Relaxed surfaces of LaSnBi (Cmcm)

Miller indices refer to the conventional cell with roughly a = 4.7 Å, b = 17.7 Å, c = 4.5 Å. A slab's termination, or an adsorbate's site, needn't be the most stable one. Unless it was free, the lattice is the bulk crystal's, which may come from another functional.

A (130) slab with O added as an adsorbate (8 Bi, 8 La, 1 O and 8 Sn atoms), relaxed in RPBE with the first 12 atoms held:
25
Lattice="9.1148 0 0 0 11.5009 0 0 0 21.2641" pbc="T T F"
Bi 1.139 1.219 6.398
Bi 5.697 1.219 6.398
Sn 1.139 7.986 6.855
Sn 5.697 7.986 6.855
La 1.139 4.614 7.147
La 5.697 4.614 7.147
La 3.418 10.28 8.092
La 7.975 10.28 8.092
Bi 3.418 2.242 8.278
Bi 7.975 2.242 8.278
Sn 3.418 6.739 8.311
Sn 7.975 6.739 8.311
Sn 1.139 10.902 10.353
Bi 1.139 4.019 10.46
Sn 5.697 11.029 10.482
Bi 5.697 3.842 10.585
La 1.139 7.442 10.637
La 5.697 7.369 10.606
Sn 3.454 9.633 11.762
Sn 7.939 9.633 11.762
La 2.993 1.563 12.149
La 8.401 1.563 12.149
Bi 3.423 5.061 12.296
Bi 7.971 5.061 12.296
O 1.139 1.57 13.186

A (130) slab (8 Bi, 8 La and 8 Sn atoms), relaxed in RPBE with the first 12 atoms held:
24
Lattice="9.1148 0 0 0 11.5009 0 0 0 21.2641" pbc="T T F"
Bi 1.139 1.219 6.398
Bi 5.697 1.219 6.398
Sn 1.139 7.986 6.855
Sn 5.697 7.986 6.855
La 1.139 4.614 7.147
La 5.697 4.614 7.147
La 3.418 10.28 8.092
La 7.975 10.28 8.092
Bi 3.418 2.242 8.278
Bi 7.975 2.242 8.278
Sn 3.418 6.739 8.311
Sn 7.975 6.739 8.311
Bi 1.139 3.923 10.486
Bi 5.697 3.923 10.489
Sn 1.139 10.944 10.457
Sn 5.697 10.942 10.458
La 1.139 7.39 10.661
La 5.697 7.39 10.66
La 3.418 1.56 11.622
La 7.976 1.56 11.622
Sn 3.418 9.668 11.882
Sn 7.976 9.668 11.882
Bi 3.416 4.95 12.362
Bi 7.978 4.95 12.362
